Relaxed surfaces of LiBe4P3 (Cmcm)

Miller indices refer to the conventional cell with roughly a = 3.6 Å, b = 11.9 Å, c = 10.0 Å. A slab's termination, or an adsorbate's site, needn't be the most stable one. Unless it was free, the lattice is the bulk crystal's, which may come from another functional.

A (010) slab (16 Be, 4 Li and 12 P atoms), relaxed in r2SCAN:
32
Lattice="3.5857 0 0 0 9.9786 0 0 0 24.3083" pbc="T T F"
Be 0 5.485 7.358
Be 0 9.482 7.358
P 1.793 0.534 7.489
P 1.793 4.456 7.489
Li 0 2.495 7.557
P 0 7.484 8.081
Be 1.793 6.266 8.765
Be 1.793 8.702 8.765
Be 1.793 1.262 9.58
Be 1.793 3.727 9.58
P 0 2.495 10.209
P 1.793 5.557 10.793
Li 0 7.484 10.757
P 1.793 9.411 10.793
Be 0 0.567 11.301
Be 0 4.422 11.301
Be 1.793 5.556 13.007
Be 1.793 9.412 13.007
P 0 0.568 13.515
P 0 4.421 13.515
Li 1.793 2.495 13.551
P 1.793 7.484 14.099
Be 0 6.251 14.728
Be 0 8.717 14.728
Be 0 1.276 15.544
Be 0 3.713 15.544
P 1.793 2.495 16.228
P 0 5.523 16.819
Li 1.793 7.484 16.751
P 0 9.445 16.819
Be 1.793 0.496 16.95
Be 1.793 4.493 16.95

A (041) slab (32 Be, 8 Li and 24 P atoms), relaxed in r2SCAN:
64
Lattice="3.5857 0 0 1.7928 20.8252 0 0 0 27.0378" pbc="T T F"
Be 1.793 19.444 7.382
P 3.586 0.718 7.499
P 3.586 18.426 7.768
Be 1.793 1.76 8.056
Li 1.793 16.607 8.376
Be 3.586 20.43 8.544
P 3.586 14.692 8.881
Be 1.793 13.666 9.03
P 1.793 3.405 9.348
Be 3.586 4.202 9.942
Be 3.586 18.33 9.975
Li 3.586 1.39 10.065
Be 1.793 9.833 10.192
P 1.793 11.955 10.292
P 3.586 8.878 10.618
Be 3.586 13.334 10.612
Be 3.586 15.978 10.683
P 3.586 20.404 10.687
P 1.793 17.326 10.938
Li 1.793 7.065 11.279
Be 3.586 10.998 11.292
Be 1.793 19.459 11.48
Be 1.793 3.898 11.601
P 3.586 5.148 11.841
P 3.586 14.574 12.374
Be 1.793 15.805 12.539
Be 1.793 0.189 12.786
Be 3.586 8.838 12.831
Li 1.793 12.746 12.853
P 1.793 2.373 13.222
P 3.586 10.928 13.432
Be 3.586 3.687 13.486
Be 3.586 6.511 13.552
P 1.793 20.096 13.606
P 1.793 7.825 13.816
Be 3.586 1.361 14.207
Li 3.586 18.278 14.185
Be 1.793 10.009 14.252
Be 3.586 15.219 14.499
P 1.793 16.45 14.664
P 3.586 5.05 15.197
Be 1.793 6.3 15.437
Be 3.586 11.565 15.558
Be 1.793 20.026 15.746
Li 1.793 3.134 15.759
P 3.586 13.698 16.1
P 3.586 1.321 16.419
P 1.793 10.62 16.351
Be 1.793 15.046 16.355
Be 1.793 17.69 16.425
P 3.586 19.069 16.746
Be 1.793 0.366 16.846
Li 3.586 8.809 16.973
Be 3.586 5.996 17.096
Be 1.793 12.694 17.063
P 1.793 6.794 17.69
Be 3.586 17.357 18.008
P 1.793 16.332 18.157
Be 1.793 10.594 18.493
Li 3.586 14.417 18.662
Be 1.793 8.439 18.982
P 1.793 12.598 19.269
P 3.586 9.48 19.539
Be 3.586 11.58 19.656

A (021) slab (16 Be, 4 Li and 12 P atoms), relaxed in r2SCAN:
32
Lattice="3.5857 0 0 1.7928 11.6177 0 0 0 23.7635" pbc="T T F"
P 1.793 0.371 7.076
Be 3.586 1.524 7.372
Be 3.586 9.928 7.501
P 1.793 9.036 8.138
P 3.586 3.43 8.237
Be 1.793 11.177 8.363
Be 1.793 4.35 8.628
Li 3.586 7.463 9.202
Li 1.793 1.68 9.396
P 1.793 5.733 10.234
Be 3.586 4.466 10.316
Be 1.793 9.533 10.292
P 3.586 0.084 10.433
Be 3.586 11.002 11.437
P 3.586 8.794 11.503
Be 1.793 7.463 11.573
Be 1.793 4.724 12.191
Be 3.586 1.186 12.326
P 3.586 3.394 12.26
P 1.793 0.486 13.33
Be 3.586 7.722 13.448
Be 1.793 2.654 13.471
P 1.793 6.455 13.53
Li 1.793 10.507 14.367
Li 3.586 4.724 14.562
Be 1.793 7.838 15.136
Be 1.793 1.011 15.4
P 3.586 8.758 15.526
P 1.793 3.152 15.626
Be 3.586 2.26 16.263
Be 3.586 10.663 16.392
P 3.586 0.199 16.687
